Relaxed structures from a DFT study of one Ti atom on free-standing monolayer 1H-WS2 with two S vacancies, one in each face and as close as they can be

They can include metastable forms and reference structures, such as a clean host or a free molecule. Learned potentials proposed many of the starting structures, and made any amorphous part.

A slab (S52TiW27, net moment 2 μB), relaxed in r2SCAN+rVV10:
80
Lattice="14.2655 8.2362 0 -14.2655 8.2362 0 0 0 17" pbc="T T F"
S -1.544 2.737 6.766
S 1.542 2.736 6.766
S -4.745 2.761 6.801
S 4.743 2.761 6.801
S -9.512 5.514 6.803
S -6.337 5.512 6.81
S -3.164 5.498 6.806
S -0.001 5.512 6.802
S 3.161 5.498 6.806
S 6.334 5.512 6.81
S 9.51 5.514 6.803
S -11.145 8.239 6.766
S 11.143 8.238 6.766
S -7.943 8.26 6.806
S -4.756 8.259 6.815
S -1.587 8.264 6.81
S 1.585 8.264 6.81
S 4.754 8.259 6.815
S 7.941 8.26 6.806
S -6.345 11.001 6.81
S -3.162 11.018 6.806
S -0.001 11.018 6.801
S 3.159 11.018 6.806
S 6.342 11.001 6.81
S -1.58 13.802 6.766
S 1.577 13.802 6.766
W -1.486 0.88 8.306
W 1.483 0.88 8.306
W -0.001 3.652 8.34
W -11.123 6.444 8.34
W 11.121 6.444 8.34
W -0.001 14.782 8.306
W -6.333 3.678 8.37
W -3.149 3.652 8.356
W 3.147 3.652 8.356
W 6.331 3.678 8.37
W -7.932 6.43 8.367
W -4.748 6.421 8.373
W -1.584 6.423 8.367
W 1.582 6.423 8.367
W 4.746 6.421 8.373
W 7.93 6.43 8.367
W -9.55 9.171 8.356
W -6.352 9.171 8.373
W -3.168 9.185 8.373
W -0.001 9.184 8.37
W 3.166 9.185 8.373
W 6.35 9.171 8.373
W 9.547 9.171 8.356
W -4.752 11.924 8.367
W 4.75 11.924 8.367
W -1.57 11.955 8.356
W 1.568 11.955 8.356
S -1.532 2.666 9.911
S 1.529 2.666 9.911
S -4.736 2.756 9.92
S 4.733 2.756 9.921
S -9.532 5.525 9.916
S -6.341 5.511 9.931
S -3.158 5.486 9.927
S -0.001 5.489 9.916
S 3.155 5.486 9.927
S 6.339 5.511 9.932
S 9.53 5.525 9.916
S -11.212 8.263 9.911
S -7.957 8.261 9.927
S -4.756 8.259 9.932
S -1.584 8.26 9.931
S 1.582 8.26 9.931
S 4.754 8.259 9.932
S 7.955 8.261 9.927
S 11.21 8.263 9.911
S -6.344 11.005 9.932
S -3.154 11.03 9.927
S -0.001 11.028 9.921
S 3.151 11.03 9.927
S 6.341 11.005 9.932
S -1.525 13.848 9.911
S 1.523 13.848 9.911
Ti -0.003 0.024 10.234

A slab (S52TiW27, net moment 2 μB), relaxed in r2SCAN+rVV10:
80
Lattice="14.2655 8.2362 0 -14.2655 8.2362 0 0 0 17" pbc="T T F"
S -1.547 2.69 6.841
S 1.6 2.736 6.909
S 4.731 2.739 6.914
S -6.353 5.471 6.881
S -3.167 5.461 6.878
S 0.003 5.492 6.889
S 3.168 5.481 6.911
S 6.333 5.474 6.903
S -11.233 8.212 6.855
S -7.972 8.228 6.889
S -4.772 8.217 6.891
S -1.592 8.23 6.903
S 1.579 8.233 6.911
S 4.757 8.226 6.904
S 7.947 8.217 6.892
S 11.168 8.184 6.868
S -6.355 10.965 6.901
S -3.171 10.971 6.922
S -0.018 10.974 6.946
S 3.14 10.98 6.92
S 6.332 10.966 6.892
S 9.525 10.952 6.882
S -4.751 13.704 6.92
S 4.718 13.72 6.909
S 1.522 13.756 6.945
W 0.333 16.018 6.92
S -1.545 13.741 6.992
W -1.443 0.86 8.344
W -3.144 3.619 8.434
W 0.003 3.647 8.441
W -7.942 6.393 8.446
W -4.761 6.375 8.442
W -1.595 6.388 8.449
W 9.558 9.126 8.442
W 7.932 11.874 8.442
W 1.544 0.981 8.499
W 3.165 3.662 8.492
W 1.582 6.399 8.467
W 4.753 6.397 8.469
W 7.92 6.39 8.461
W -9.566 9.139 8.457
W -6.368 9.127 8.452
W -3.191 9.125 8.465
W -0.01 9.133 8.483
W 3.171 9.139 8.472
W 6.355 9.137 8.456
W -7.939 11.879 8.467
W -4.771 11.869 8.475
W -1.605 11.864 8.521
W 1.566 11.883 8.516
W 4.745 11.884 8.463
W -3.179 14.63 8.5
W 3.14 14.645 8.491
Ti -0.038 14.504 8.74
S -1.522 2.654 9.98
S -3.169 5.446 10.002
S -6.346 5.468 10.004
S -0.017 5.476 10.01
S 3.165 5.497 10.042
S 6.335 5.477 10.029
S 9.477 5.471 10.033
S -11.171 8.23 10.044
S -7.966 8.223 10.01
S -4.783 8.197 10.013
S -1.606 8.203 10.028
S 1.585 8.22 10.037
S 4.771 8.229 10.027
S 7.961 8.229 10.013
S 11.22 8.239 9.981
S -6.362 10.948 10.027
S -9.521 10.956 10.034
S 3.178 10.956 10.044
S 6.352 10.969 10.014
S 9.536 10.955 9.996
S 4.759 13.719 10.018
S 1.525 2.785 10.088
S -3.209 10.931 10.05
S -0.013 10.947 10.069
S 1.663 13.687 10.145
S -1.715 13.667 10.159

A slab (S52TiW27, net moment 2 μB), relaxed in r2SCAN+rVV10:
80
Lattice="14.2655 8.2362 0 -14.2655 8.2362 0 0 0 17" pbc="T T F"
Ti 14.25 8.232 6.766
S -1.545 2.64 7.088
S 1.515 2.641 7.089
S 4.718 2.73 7.079
S -6.356 5.485 7.068
S -3.172 5.46 7.072
S -0.016 5.464 7.084
S 3.141 5.46 7.072
S 6.324 5.485 7.068
S 9.515 5.5 7.084
S -11.228 8.237 7.088
S -7.972 8.235 7.072
S -4.771 8.233 7.068
S -1.599 8.235 7.068
S 1.567 8.235 7.068
S 4.739 8.233 7.067
S 7.941 8.235 7.072
S 11.195 8.236 7.088
S -6.358 10.979 7.068
S -3.169 11.004 7.072
S -0.016 11.002 7.079
S 3.137 11.004 7.072
S 6.327 10.979 7.068
S 9.516 10.966 7.079
S 4.719 13.736 7.083
S -1.54 13.822 7.089
S 1.508 13.823 7.088
W -3.164 3.626 8.644
W 3.132 3.626 8.644
W 6.316 3.652 8.63
W -7.947 6.404 8.632
W -4.763 6.394 8.626
W -1.599 6.397 8.632
W 1.567 6.397 8.632
W 4.731 6.395 8.626
W 7.915 6.404 8.632
W -9.565 9.145 8.644
W -6.367 9.145 8.626
W 6.335 9.145 8.626
W 9.533 9.145 8.644
W -3.183 9.159 8.626
W -0.016 9.158 8.63
W 3.151 9.159 8.626
W -4.767 11.898 8.632
W -1.585 11.928 8.644
W 1.553 11.929 8.643
W 4.735 11.898 8.632
W 7.918 11.889 8.63
W 1.468 0.854 8.694
W -0.016 3.627 8.66
W 11.106 6.418 8.66
W 12.765 9.09 8.694
W 3.128 14.654 8.66
W -0.016 14.755 8.694
S -1.559 2.71 10.234
S 1.528 2.711 10.234
S 4.728 2.735 10.198
S -6.351 5.486 10.189
S -3.178 5.473 10.193
S -0.016 5.487 10.197
S 3.147 5.473 10.193
S 6.32 5.486 10.189
S 9.495 5.488 10.197
S -11.16 8.213 10.234
S -7.958 8.234 10.193
S -4.771 8.233 10.184
S -1.602 8.238 10.189
S 1.57 8.238 10.189
S 4.739 8.233 10.184
S 7.926 8.234 10.193
S 11.128 8.213 10.234
S -6.36 10.975 10.189
S -3.177 10.992 10.193
S -0.016 10.992 10.198
S 3.145 10.992 10.193
S 6.328 10.975 10.189
S 9.506 10.972 10.198
S 4.739 13.724 10.197
S -1.595 13.776 10.234
S 1.563 13.776 10.234
